Relaxed point defects in CaBi2Ta2O9 (Cmc21)

Each is one defect in a periodic cell, named by the atoms that it adds and removes. Nearby atoms may have rearranged, and its site needn't be the most stable one. Unless it was free, the lattice is the bulk crystal's, which may come from another functional.

O in place of one Ta atom (Bi16Ca8O73Ta15, charge -2, atomic moments summing to 0.9 μB), loosely relaxed in r2SCAN:
112
Lattice="0 0 -10.9812 0 -10.8693 -5.4906 -12.5506 2.7173 -5.4906" pbc="T T T"
Ca -12.526 -4.054 -19.268
O -8.643 -6.557 -18.853
O -9.955 -6.307 -18.938
O -10.246 -4.96 -18.623
O -10.985 -2.591 -17.97
O -11.132 -8.118 -17.775
O -6.308 -8.037 -17.769
O -12.534 -4.537 -16.931
O -8.676 -3.646 -16.679
Ta -10.526 -4.064 -16.625
Ca -12.53 -6.837 -16.535
Ca -12.545 -1.398 -16.528
Bi -7.556 -6.95 -16.228
Bi -4.922 -9.665 -16.138
O -10.374 -5.785 -15.767
O -2.371 -8.43 -15.653
O -10.361 -0.389 -15.723
O -11.051 -2.96 -15.19
O -10.995 2.337 -15.233
O -10.982 -8.401 -15.105
O -6.244 -8.198 -14.969
O -6.246 -5.493 -15.009
O -6.274 -2.756 -15.003
O -12.546 -6.372 -14.167
O -12.549 -0.862 -14.161
O -3.96 -9.986 -14.07
O -0.24 -8.993 -14.103
O -8.656 -7.183 -13.957
O -8.684 -1.812 -14.019
Ta -2.046 -9.469 -13.888
Ta -10.513 -6.794 -13.932
O -3.915 -4.518 -13.945
Ta -2.074 -4.072 -13.918
Ta -10.526 -1.316 -13.919
Ca -12.471 1.52 -13.686
Bi -5.001 -6.631 -13.517
Bi -7.583 -3.886 -13.485
Bi -4.972 -1.218 -13.472
Bi -7.504 1.445 -13.449
O -10.423 -5.076 -13.05
O -2.349 -7.864 -12.858
O -2.195 -2.432 -12.927
O -10.331 0.251 -12.885
O -11.079 -2.5 -12.508
O -10.979 -7.94 -12.447
O -1.575 -5.257 -12.439
O -6.299 -8.064 -12.264
O -6.265 -2.638 -12.27
O -6.285 0.075 -12.286
O -6.31 -5.4 -12.231
O -0.022 -1.824 -11.442
O -8.645 -3.593 -11.345
O -3.867 -0.911 -11.294
Ta -2.079 -6.811 -11.172
Ta -10.478 -4.14 -11.215
Ta -2.008 -1.358 -11.176
Ta -10.489 1.419 -11.192
O -8.625 1.773 -11.17
O -3.901 -6.355 -11.135
Ca -12.301 -6.866 -10.761
Bi -7.543 -6.911 -10.845
Bi -5.007 -9.666 -10.713
Bi -4.984 -4.224 -10.723
Bi -7.571 -1.508 -10.742
O -10.248 -5.743 -10.421
O -2.146 -8.437 -10.151
O -2.18 -3.005 -10.186
O -10.448 -0.359 -10.181
O -1.5 -5.629 -9.714
O -11.001 -2.958 -9.731
O -1.558 -0.221 -9.684
O -6.355 -8.188 -9.497
O -6.298 -5.488 -9.509
O -6.271 -2.784 -9.53
O -6.276 -0.086 -9.518
O -3.868 -9.933 -8.511
O -3.869 -4.506 -8.549
O -8.643 -1.774 -8.525
Ta -10.487 -1.356 -8.507
Ta -2.018 -9.517 -8.423
Ta -2.027 -4.05 -8.447
Ca -12.536 1.346 -8.262
Ca -0.027 -6.779 -8.215
Bi -4.993 -6.638 -7.998
Bi -7.539 -3.927 -8.005
Bi -4.982 -1.178 -7.982
Bi -7.581 1.494 -7.994
O -10.419 0.244 -7.471
O -2.169 -7.855 -7.441
O -2.218 -2.435 -7.413
O -1.536 -5.221 -6.98
O -1.616 0.193 -6.925
O -6.247 -5.332 -6.77
O -6.272 0.093 -6.763
O -6.28 -2.638 -6.748
O -0.032 -7.258 -5.854
O -3.885 -6.321 -5.832
O -0.079 -1.867 -5.811
O -8.63 1.75 -5.834
Ta -2.065 -6.854 -5.69
Ta -2.052 -1.406 -5.675
O -3.91 -0.909 -5.721
Ta -10.478 1.316 -5.677
Ca -0.001 -4.155 -5.488
Bi -4.992 -4.195 -5.267
Bi -7.587 -1.528 -5.252
O -2.253 -3.037 -4.656
O -1.586 -5.664 -4.216
O -1.558 -0.224 -4.192
O -6.315 -0.028 -3.984
O -0.042 -3.716 -3.115
O -1.501 0.225 -1.446

O in place of one Ta atom (Bi16Ca8O73Ta15, charge -4, atomic moments summing to 0.9 μB), loosely relaxed in r2SCAN:
112
Lattice="0 0 -10.9812 0 -10.8693 -5.4906 -12.5506 2.7173 -5.4906" pbc="T T T"
Ca -12.421 -4.105 -19.247
O -8.744 -7.337 -18.63
O -10.327 -4.834 -18.417
O -11.034 -2.396 -17.906
O -11.122 -8.107 -17.791
O -6.27 -8.109 -17.751
Ta -10.476 -4.121 -16.761
Ca -12.492 -6.82 -16.562
O -8.623 -3.612 -16.641
Bi -7.581 -6.996 -16.261
Bi -4.942 -9.685 -16.157
O -2.388 -8.426 -15.654
O -10.385 -5.758 -15.699
O -10.359 -0.336 -15.707
O -11.043 2.361 -15.257
O -11.089 -2.877 -15.195
O -10.989 -8.385 -15.131
O -6.251 -8.226 -14.976
O -6.263 -5.505 -15.023
O -6.273 -2.774 -14.99
O -0.268 -9.003 -14.104
O -3.91 -4.526 -13.992
O -8.678 -1.797 -13.994
Ta -10.535 -1.381 -13.964
Ta -2.073 -9.473 -13.884
O -8.666 -7.197 -13.935
Ta -10.514 -6.783 -13.944
Ta -2.063 -4.075 -13.924
Ca -12.46 1.526 -13.69
Bi -4.999 -6.633 -13.505
Bi -7.581 -3.913 -13.497
Bi -4.963 -1.229 -13.47
Bi -7.54 1.402 -13.454
O -10.434 -5.088 -13.015
O -2.384 -7.877 -12.851
O -2.22 -2.433 -12.933
O -10.38 0.239 -12.897
O -11.085 -2.506 -12.494
O -11.017 -7.924 -12.448
O -1.588 -5.241 -12.437
O -6.273 -8.083 -12.265
O -6.283 -5.361 -12.278
O -6.283 -2.644 -12.274
O -6.265 0.034 -12.256
O -0.038 -1.847 -11.457
O -0.047 -7.215 -11.394
O -8.649 -3.621 -11.322
O -3.868 -0.931 -11.288
Ta -2.075 -6.812 -11.172
O -3.909 -6.328 -11.182
Ta -10.489 -4.132 -11.195
Ta -2.008 -1.37 -11.178
Ta -10.493 1.401 -11.226
O -8.619 1.717 -11.152
Ca -0.017 -4.139 -10.98
Ca -12.537 -1.424 -10.988
Ca -12.324 -6.851 -10.763
Bi -7.607 -6.915 -10.823
Bi -5.021 -9.67 -10.734
Bi -4.999 -4.215 -10.732
Bi -7.584 -1.521 -10.745
O -10.309 -5.725 -10.373
O -2.202 -3.007 -10.18
O -10.485 -0.338 -10.183
O -2.196 -8.432 -10.144
O -1.559 -5.626 -9.691
O -11.002 -2.929 -9.717
O -1.567 -0.228 -9.689
O -6.28 -5.496 -9.564
O -6.388 -8.22 -9.505
O -6.317 -2.798 -9.524
O -6.296 -0.099 -9.512
O -0.017 -9.086 -8.685
O -8.381 -6.449 -8.571
O -0.044 -3.559 -8.639
O -3.967 0.852 -8.577
O -3.875 -9.937 -8.48
O -3.895 -4.501 -8.523
O -8.67 -1.755 -8.5
Ta -10.512 -1.318 -8.469
Ta -2.026 -9.509 -8.423
Ta -2.048 -4.042 -8.429
Ca 0.001 -6.767 -8.255
Ca -12.537 1.378 -8.271
Bi -5.032 -6.64 -8.018
Bi -7.658 -3.951 -7.969
Bi -5.013 -1.22 -7.986
Bi -7.574 1.508 -7.998
O -10.408 0.334 -7.509
O -2.171 -7.848 -7.44
O -2.266 -2.418 -7.413
O -1.549 -5.209 -6.965
O -1.619 0.203 -6.92
O -6.317 -5.376 -6.782
O -6.281 0.082 -6.767
O -6.302 -2.651 -6.737
O -0.048 -7.248 -5.859
O -3.891 -6.317 -5.843
O -0.104 -1.853 -5.825
O -8.643 1.782 -5.806
Ta -2.065 -6.847 -5.686
Ta -2.065 -1.401 -5.677
O -3.922 -0.901 -5.733
Ta -10.494 1.336 -5.688
Bi -5.014 -4.218 -5.273
Bi -7.591 -1.543 -5.243
O -2.277 -3.033 -4.67
O -1.57 -5.669 -4.21
O -1.578 -0.22 -4.189
O -6.273 -0.065 -3.997
O -0.067 -3.665 -3.15
O -1.51 0.225 -1.444

O in place of one Bi atom (Bi15Ca8O73Ta16, charge +1, atomic moments summing to 1.7 μB), loosely relaxed in r2SCAN:
112
Lattice="0 0 -10.9812 0 -10.8693 -5.4906 -12.5506 2.7173 -5.4906" pbc="T T T"
O -10.866 -8.361 -20.68
Ta -10.447 -6.797 -19.393
O -8.672 -7.196 -19.079
O -10.451 -5.131 -18.396
O -11.075 -7.971 -17.934
O -11.043 -2.517 -17.941
O -6.237 -8.104 -17.748
O -8.688 -3.659 -16.799
O -12.542 0.954 -16.827
Ta -10.535 -4.099 -16.677
Bi -7.538 -6.875 -16.313
Bi -5.031 -9.688 -16.213
O -10.393 -0.292 -15.654
O -2.185 -8.449 -15.645
O -10.373 -5.714 -15.631
O -11.019 -8.363 -15.2
O -11.003 -2.913 -15.197
O -6.311 -8.215 -15.053
O -6.31 -5.467 -15.041
O -6.294 -2.716 -14.996
O -0.025 -9.134 -14.111
O -12.546 -6.387 -14.111
O -3.887 -10.001 -13.984
O -8.68 -7.318 -14.008
O -3.894 -4.428 -14.001
O -8.665 -1.736 -13.977
Ta -2.052 -9.521 -13.918
Ta -10.515 -6.798 -13.919
Ta -2.05 -4.06 -13.928
Ta -10.506 -1.364 -13.918
Ca -12.539 1.394 -13.767
Ca -0.004 -6.799 -13.739
Bi -4.951 -6.628 -13.462
Bi -7.546 -3.959 -13.504
Bi -5.046 -1.117 -13.522
Bi -7.489 -9.216 -13.389
Bi -7.702 1.576 -13.338
O -2.179 -7.882 -12.902
O -10.382 -5.173 -12.898
O -2.136 -2.428 -12.902
O -10.412 0.293 -12.923
O -1.547 -5.234 -12.455
O -11.013 -2.539 -12.456
O -11.005 -7.965 -12.444
O -6.2 -5.27 -12.351
O -6.021 -8.201 -12.346
O -6.267 -2.641 -12.247
O -6.355 0.061 -12.228
O -0.015 -7.216 -11.347
O -3.888 -6.333 -11.326
O -8.674 -3.629 -11.274
O -8.69 1.744 -11.339
Ta -2.07 -6.804 -11.186
Ta -10.471 -4.122 -11.176
Ta -2.072 -1.374 -11.182
O -3.909 -0.959 -11.244
Ta -10.56 1.336 -11.188
Ca -0.021 -9.544 -10.996
Ca -12.533 -6.862 -10.966
Ca -0.013 -4.103 -10.983
Bi -4.955 -9.707 -10.89
Bi -5.024 -4.107 -10.938
Bi -7.608 -1.54 -10.744
O -6.711 -6.827 -10.261
O -2.19 -8.43 -10.152
O -2.193 -3.008 -10.16
O -10.386 -0.296 -10.174
O -10.388 -5.708 -10.11
O -1.575 -5.637 -9.703
O -11.026 -2.931 -9.722
O -1.555 -0.215 -9.703
O -6.301 -7.916 -9.588
O -6.319 -5.689 -9.589
O -6.32 -2.889 -9.542
O -6.326 -0.096 -9.482
O -0.022 -3.658 -8.617
O -8.695 -1.842 -8.471
O -3.904 -9.907 -8.441
Ta -2.072 -9.507 -8.431
O -3.905 -4.535 -8.441
Ta -2.074 -4.071 -8.432
Ta -10.538 -1.368 -8.448
Ca -0.006 -6.766 -8.26
Bi -5.025 -1.265 -8.044
Bi -7.661 -3.898 -7.912
Bi -4.783 -6.619 -7.795
O -10.476 0.265 -7.451
O -2.182 -7.853 -7.428
O -2.199 -2.427 -7.42
O -1.553 -5.241 -6.956
O -1.557 0.191 -6.942
O -6.243 -5.367 -6.779
O -6.324 -2.638 -6.758
O -6.289 0.026 -6.78
O -8.629 1.578 -5.983
O -0.017 -7.245 -5.884
O -0.023 -1.801 -5.88
O -3.874 -6.375 -5.779
O -3.909 -0.893 -5.777
Ta -1.996 -6.836 -5.674
Ta -2.062 -1.383 -5.704
Ta -10.491 1.319 -5.718
Ca -0.005 -4.133 -5.525
Bi -5.024 -4.144 -5.229
Bi -7.588 -1.419 -5.236
O -2.19 -2.998 -4.679
O -1.567 -5.649 -4.207
O -1.578 -0.203 -4.212
O -6.293 0.053 -4.063
O -0.02 -3.662 -3.18
Ca -0.018 -1.335 -2.748
O -1.556 0.205 -1.455

O in place of one Bi atom (Bi15Ca8O73Ta16, charge +3, atomic moments summing to 1.7 μB), loosely relaxed in r2SCAN:
112
Lattice="0 0 -10.9812 0 -10.8693 -5.4906 -12.5506 2.7173 -5.4906" pbc="T T T"
O -10.775 -8.374 -20.708
Ta -10.428 -6.818 -19.395
Ca -12.541 -4.126 -19.251
O -8.656 -7.189 -19.011
O -10.449 -5.151 -18.388
O -11.076 -8.006 -17.953
O -11.057 -2.545 -17.963
O -6.236 -8.098 -17.712
O -8.686 -3.637 -16.802
O -12.502 0.959 -16.811
Ta -10.528 -4.114 -16.682
Bi -7.548 -6.866 -16.335
Bi -5.054 -9.643 -16.202
O -2.166 -8.462 -15.663
O -10.335 -0.291 -15.672
O -10.317 -5.725 -15.623
O -11.055 -8.376 -15.225
O -11.01 -2.914 -15.22
O -6.284 -8.161 -15.019
O -6.285 -5.482 -15.001
O -6.298 -2.729 -14.969
O -0.009 -9.178 -14.117
O -12.518 -6.406 -14.123
O -3.896 -9.993 -14.016
O -8.687 -7.536 -14.034
O -3.878 -4.553 -13.967
O -8.664 -1.754 -13.985
Ta -2.055 -9.53 -13.931
Ta -10.517 -6.837 -13.936
Ta -1.991 -4.078 -13.935
Ta -10.524 -1.368 -13.932
Ca -12.53 1.401 -13.793
Bi -7.61 -3.901 -13.466
Bi -5.078 -1.139 -13.467
Bi -7.334 -9.166 -13.398
Bi -4.969 -6.446 -13.391
Bi -7.709 1.577 -13.313
O -2.165 -7.888 -12.926
O -10.32 -5.229 -12.897
O -2.136 -2.467 -12.887
O -10.407 0.275 -12.924
O -11.02 -7.978 -12.459
O -1.506 -5.257 -12.475
O -11.009 -2.566 -12.49
O -5.922 -8.102 -12.341
O -6.239 -5.194 -12.287
O -6.314 -2.602 -12.222
O -6.363 0.071 -12.172
O -3.871 -6.308 -11.412
O -12.546 -4.545 -11.405
O -0.015 -7.243 -11.335
O -8.692 -3.574 -11.288
O -8.696 1.758 -11.318
Ta -2.04 -6.818 -11.205
Ta -10.488 -4.149 -11.188
Ta -2.098 -1.375 -11.179
O -3.927 -0.972 -11.207
Ta -10.559 1.323 -11.193
Ca -12.546 -1.443 -11.056
Ca -0.022 -9.575 -11.029
Ca -12.528 -6.882 -10.971
Ca -0.005 -4.107 -10.994
Bi -5.05 -4.014 -10.865
Bi -4.868 -9.734 -10.749
Bi -7.697 -1.521 -10.721
O -2.197 -8.438 -10.164
O -6.715 -6.787 -10.245
O -2.183 -3.012 -10.164
O -10.391 -0.318 -10.19
O -10.372 -5.706 -10.098
O -1.597 -5.642 -9.723
O -11.037 -2.943 -9.743
O -1.554 -0.225 -9.718
O -6.338 -7.897 -9.584
O -6.31 -5.661 -9.552
O -6.338 -2.794 -9.527
O -6.517 0.1 -9.352
O -0.015 -3.658 -8.63
O -3.899 -9.912 -8.5
O -8.703 -1.845 -8.473
Ta -10.547 -1.398 -8.462
Ta -2.055 -9.518 -8.441
O -3.923 -4.528 -8.447
Ta -2.086 -4.076 -8.443
Ca -0.006 -6.773 -8.286
Bi -5.04 -1.195 -7.983
Bi -7.658 -3.867 -7.887
Bi -4.785 -6.602 -7.791
O -10.54 0.229 -7.477
O -2.171 -7.872 -7.442
O -2.231 -2.44 -7.422
O -1.551 -5.257 -6.985
O -1.575 0.175 -6.958
O -6.245 -5.356 -6.741
O -6.309 -2.605 -6.726
O -6.29 0.133 -6.746
O -8.607 1.523 -6.207
O -0.05 -1.824 -5.885
O -3.862 -6.381 -5.783
O -3.925 -0.868 -5.797
Ta -10.498 1.298 -5.762
Ta -1.993 -6.847 -5.687
Ta -2.05 -1.402 -5.713
Bi -5.031 -4.121 -5.238
Bi -7.609 -1.413 -5.182
O -2.258 -2.999 -4.66
O -1.545 -5.659 -4.232
O -1.583 -0.208 -4.231
O -6.285 0.041 -4.018
O -0.047 -3.673 -3.217
Ca -0.03 -1.343 -2.761
O -1.566 0.179 -1.473

O in place of one Bi atom (Bi15Ca8O73Ta16, charge -1), loosely relaxed in r2SCAN:
112
Lattice="0 0 -10.9812 0 -10.8693 -5.4906 -12.5506 2.7173 -5.4906" pbc="T T T"
O -10.895 -8.358 -20.653
Ta -10.456 -6.799 -19.38
Ca -12.549 -4.081 -19.221
O -8.682 -7.185 -19.052
O -10.459 -5.124 -18.394
O -11.079 -7.966 -17.912
O -11.041 -2.512 -17.923
O -6.237 -8.102 -17.767
O -8.687 -3.672 -16.77
Ta -10.523 -4.095 -16.669
Bi -7.563 -6.927 -16.299
Bi -5.037 -9.673 -16.247
O -2.179 -8.455 -15.634
O -10.41 -5.717 -15.637
O -10.432 -0.31 -15.641
O -11.015 -8.367 -15.178
O -11.013 -2.925 -15.18
O -6.298 -8.212 -15.083
O -6.315 -5.47 -15.049
O -6.283 -2.722 -15.006
O -0.022 -9.131 -14.098
O -8.671 -7.23 -14.055
O -3.879 -10.007 -13.969
O -3.884 -4.456 -14.028
O -8.668 -1.739 -13.969
Ta -2.053 -9.526 -13.909
Ta -10.49 -6.795 -13.911
Ta -2.053 -4.068 -13.923
Ta -10.501 -1.36 -13.913
Ca -12.538 1.388 -13.737
Bi -5.025 -6.695 -13.516
Bi -7.532 -3.955 -13.511
Bi -5.035 -1.122 -13.514
Bi -7.638 1.617 -13.476
O -2.178 -7.887 -12.896
O -10.389 -5.161 -12.892
O -2.143 -2.434 -12.904
O -10.417 0.289 -12.91
O -6.095 -8.25 -12.402
O -10.973 -7.964 -12.425
O -6.206 -5.29 -12.377
O -1.556 -5.235 -12.439
O -11.015 -2.534 -12.44
O -6.268 -2.634 -12.256
O -6.347 0.082 -12.257
O -0.026 -7.22 -11.352
O -3.893 -6.38 -11.298
O -8.673 -3.634 -11.261
O -0.009 -1.771 -11.339
O -3.889 -0.956 -11.28
O -8.686 1.77 -11.305
Ta -2.064 -6.816 -11.179
Ta -10.473 -4.122 -11.167
Ta -2.055 -1.384 -11.175
Ta -10.526 1.343 -11.178
Ca -0.018 -9.548 -10.968
Ca -12.521 -6.865 -10.956
Ca -0.008 -4.096 -10.971
Bi -5.047 -9.597 -10.918
Bi -5.023 -4.26 -10.876
Bi -7.555 -1.545 -10.755
O -6.791 -6.865 -10.222
O -10.377 -0.295 -10.157
O -2.183 -8.437 -10.138
O -10.392 -5.71 -10.099
O -2.194 -3.015 -10.147
O -1.576 -5.643 -9.692
O -11.017 -2.93 -9.705
O -1.553 -0.221 -9.687
O -6.253 -8.026 -9.547
O -6.24 -5.691 -9.541
O -6.32 -2.926 -9.534
O -6.259 -0.138 -9.519
O 0 -9.104 -8.605
O -0.027 -3.666 -8.603
O -8.688 -1.84 -8.453
O -3.902 -9.89 -8.387
Ta -2.07 -9.511 -8.414
O -3.898 -4.539 -8.441
Ta -2.064 -4.072 -8.42
Ta -10.52 -1.363 -8.435
Ca -0.003 -6.774 -8.237
Bi -7.626 -3.946 -7.957
Bi -5.002 -1.265 -8.022
Bi -7.571 1.551 -7.961
Bi -4.829 -6.647 -7.847
O -2.167 -7.849 -7.414
O -2.184 -2.43 -7.413
O -10.456 0.268 -7.429
O -1.547 -5.241 -6.94
O -1.556 0.191 -6.926
O -6.229 -5.368 -6.794
O -6.325 -2.664 -6.771
O -6.28 -0.011 -6.77
O -0.009 -7.247 -5.868
O -0.015 -1.8 -5.864
O -3.902 -0.942 -5.769
O -8.62 1.54 -5.835
Ta -2.016 -6.834 -5.666
O -3.871 -6.375 -5.75
Ta -2.071 -1.382 -5.685
Ta -10.439 1.328 -5.691
Ca 0.001 -4.12 -5.503
Bi -7.551 -1.424 -5.269
Bi -5.018 -4.176 -5.24
O -2.171 -3.014 -4.676
O -1.545 -5.655 -4.197
O -1.585 -0.208 -4.188
O -6.303 0.07 -4.054
O -0.012 -3.664 -3.16
Ca -0.002 -1.339 -2.726
O -1.54 0.206 -1.44

O in place of one Bi atom (Bi15Ca8O73Ta16, charge -3), loosely relaxed in r2SCAN:
112
Lattice="0 0 -10.9812 0 -10.8693 -5.4906 -12.5506 2.7173 -5.4906" pbc="T T T"
O -10.893 -8.351 -20.644
Ta -10.467 -6.787 -19.372
O -8.699 -7.196 -19.064
O -10.46 -5.12 -18.369
O -6.286 -8.074 -17.904
O -11.081 -7.952 -17.892
O -11.024 -2.503 -17.909
O -12.547 0.947 -16.826
Ta -10.514 -4.079 -16.653
O -8.701 -3.67 -16.656
Bi -5.04 -9.629 -16.36
Bi -7.591 -6.932 -16.373
O -2.144 -8.443 -15.623
O -10.447 -5.712 -15.628
O -10.412 -0.299 -15.638
O -11.03 -8.353 -15.155
O -6.287 -8.179 -15.18
O -11.046 -2.914 -15.163
O -6.346 -5.483 -15.019
O -6.327 -2.795 -15.032
O -0.019 -9.12 -14.077
O -3.883 -9.977 -13.993
O -8.683 -7.199 -14.049
O -3.889 -4.418 -14.023
O -8.683 -1.757 -13.973
Ta -2.074 -9.515 -13.904
Ta -10.496 -6.782 -13.902
Ta -2.055 -4.058 -13.911
Ta -10.502 -1.347 -13.906
Ca -0.011 -6.789 -13.708
Ca -12.537 1.405 -13.713
Bi -5.037 -6.67 -13.559
Bi -5.041 -1.196 -13.556
Bi -7.616 1.584 -13.631
Bi -7.562 -3.993 -13.518
O -2.19 -7.872 -12.881
O -10.388 -5.141 -12.88
O -2.148 -2.408 -12.903
O -10.407 0.303 -12.897
O -6.069 -8.277 -12.514
O -10.983 -7.937 -12.408
O -6.246 -5.319 -12.358
O -1.542 -5.214 -12.428
O -11.021 -2.511 -12.422
O -6.346 -2.626 -12.284
O -6.311 0.087 -12.324
O -0.052 -7.203 -11.334
O -3.868 -6.281 -11.323
Ta -2.082 -6.802 -11.163
Ta -10.494 -4.103 -11.152
O -8.697 -3.596 -11.207
Ta -2.054 -1.362 -11.171
O -3.88 -0.944 -11.228
Ta -10.522 1.357 -11.165
O -8.698 1.773 -11.21
Bi -5.079 -9.663 -11.001
Ca -0.028 -9.533 -10.951
Ca -0.005 -4.085 -10.962
Ca -12.53 -6.829 -10.939
Bi -5.092 -4.279 -10.827
Bi -7.601 -1.457 -10.827
O -2.143 -3.005 -10.158
O -10.421 -0.296 -10.166
O -2.23 -8.415 -10.105
O -10.396 -5.697 -10.087
O -6.707 -8.31 -9.896
O -1.605 -5.628 -9.66
O -11.035 -2.923 -9.678
O -1.541 -0.211 -9.668
O -6.352 -2.723 -9.567
O -6.276 -0.044 -9.604
O -5.316 -8.014 -9.52
O -6.231 -5.37 -9.378
O -0.012 -9.086 -8.589
O -0.002 -3.644 -8.6
O -8.694 -1.738 -8.5
Ta -2.083 -9.508 -8.394
O -3.891 -4.31 -8.361
Ta -2.053 -4.028 -8.417
Ta -10.517 -1.349 -8.435
Ca -0.024 -6.762 -8.214
Bi -7.525 -4.019 -8.134
Bi -5.068 -1.281 -8.129
Bi -4.939 -6.5 -7.993
Bi -7.573 1.545 -8.048
O -2.197 -7.854 -7.379
O -2.092 -2.376 -7.429
O -10.489 0.287 -7.437
O -1.571 -5.227 -6.928
O -6.384 -0.07 -6.877
O -1.579 0.227 -6.902
O -6.305 -2.711 -6.826
O -6.345 -5.366 -6.704
O -0.004 -7.222 -5.86
O -0.016 -1.78 -5.851
O -8.647 1.533 -5.911
O -3.915 -1.047 -5.797
Ta -2.065 -6.806 -5.653
Ta -2.079 -1.377 -5.683
Ta -10.452 1.336 -5.696
O -3.88 -6.359 -5.583
Ca -0.012 -4.1 -5.484
Bi -7.569 -1.511 -5.334
Bi -5.045 -4.192 -5.244
O -2.158 -3.013 -4.676
O -1.529 -5.639 -4.174
O -1.586 -0.19 -4.19
O -6.271 -0.087 -4.091
O -0.027 -3.64 -3.149
O -3.84 0.811 -2.789
Ca -0.011 -1.328 -2.721
O -1.495 0.214 -1.414

O in place of one Bi atom (Bi15Ca8O73Ta16, charge -5), loosely relaxed in r2SCAN:
112
Lattice="0 0 -10.9812 0 -10.8693 -5.4906 -12.5506 2.7173 -5.4906" pbc="T T T"
O -11.448 -8.298 -20.665
Ta -10.346 -6.975 -19.528
Bi -7.615 -9.077 -19.293
Ca -12.486 -4.083 -19.221
O -8.581 -7.019 -18.737
O -10.459 -5.196 -18.385
O -11.021 -8.017 -17.963
O -11.007 -2.525 -17.927
O -6.216 -8.047 -17.785
Ta -10.45 -4.134 -16.757
O -8.643 -3.709 -16.746
Ca -12.5 -6.82 -16.489
Ca -12.483 -1.335 -16.466
Bi -5.021 -9.579 -16.38
Bi -7.577 -6.921 -16.445
O -2.141 -8.429 -15.631
O -10.391 -5.71 -15.616
O -10.447 -0.185 -15.562
O -11.018 -8.341 -15.163
O -10.97 -2.9 -15.208
O -6.215 -8.149 -15.118
O -6.283 -5.443 -15.059
O -6.265 -2.751 -15.09
O -12.528 -6.378 -14.078
O -12.544 -0.958 -14.086
O -0.03 -9.074 -14.049
O -8.651 -7.225 -13.995
O -3.856 -4.458 -14.043
O -8.641 -1.739 -13.993
O -3.869 -9.915 -13.919
Ta -2.028 -9.483 -13.892
Ta -10.446 -6.782 -13.907
Ta -2.036 -4.063 -13.917
Ta -10.461 -1.369 -13.937
Ca -12.497 -4.04 -13.726
Bi -5.078 -6.703 -13.597
Bi -7.496 -3.94 -13.611
Bi -5.003 -1.124 -13.57
O -2.197 -7.829 -12.882
O -10.366 -5.147 -12.879
O -2.137 -2.418 -12.925
O -10.382 0.243 -12.842
O -6.188 -8.213 -12.405
O -10.897 -7.935 -12.367
O -6.22 -5.294 -12.402
O -1.551 -5.205 -12.398
O -10.988 -2.525 -12.438
O -6.286 -2.607 -12.342
O -6.27 0.079 -12.306
O -0.021 -7.212 -11.333
O -12.52 -4.48 -11.35
O -0.023 -1.756 -11.344
O -3.86 -0.962 -11.338
Ta -2.044 -6.797 -11.166
O -8.655 -3.588 -11.235
Ta -2.02 -1.377 -11.168
Ta -10.476 1.356 -11.181
O -3.881 -6.373 -11.146
Ta -10.445 -4.082 -11.148
O -8.673 1.803 -11.126
Ca -12.508 -1.39 -10.966
Bi -5.078 -9.481 -10.914
Bi -5.06 -4.266 -10.861
Bi -7.498 -1.417 -10.879
O -2.146 -3.016 -10.151
O -2.15 -8.435 -10.132
O -10.38 -5.685 -10.078
O -10.4 -0.271 -10.129
O -9.209 -8.225 -9.737
O -1.545 -5.642 -9.654
O -10.968 -2.902 -9.683
O -1.663 -0.214 -9.652
O -6.286 -2.716 -9.616
O -6.204 -0.041 -9.61
O -6.083 -8.171 -9.482
O -6.256 -5.365 -9.468
O -3.849 -9.928 -8.368
Ta -2.036 -9.496 -8.414
O -3.861 -4.426 -8.419
Ta -2.04 -4.064 -8.421
O -8.644 -1.661 -8.407
Ta -10.471 -1.289 -8.391
Bi -5.028 -6.637 -8.183
Ca -0.049 -1.362 -8.203
Ca -12.507 1.381 -8.166
Bi -7.482 -3.981 -8.143
Bi -4.934 -1.199 -8.116
Bi -7.571 1.491 -8.054
O -2.123 -7.848 -7.396
O -2.118 -2.407 -7.419
O -10.534 0.283 -7.359
O -1.53 -5.217 -6.914
O -6.222 -2.669 -6.874
O -6.235 -0.004 -6.872
O -1.546 0.224 -6.899
O -6.269 -5.364 -6.8
O -8.519 1.149 -6.033
O -0.007 -1.784 -5.84
O -3.875 -0.998 -5.805
Ta -2.043 -6.789 -5.671
O -3.85 -6.351 -5.661
Ta -2.055 -1.375 -5.666
Ca -0.025 -9.509 -5.469
Ta -10.321 1.496 -5.539
Bi -7.494 -1.407 -5.437
Bi -4.989 -4.199 -5.319
O -2.154 -3.024 -4.683
O -1.504 -5.651 -4.174
O -1.561 -0.208 -4.17
O -6.275 -0.014 -4.173
O -0.013 -3.655 -3.15
O -1.509 0.225 -1.43
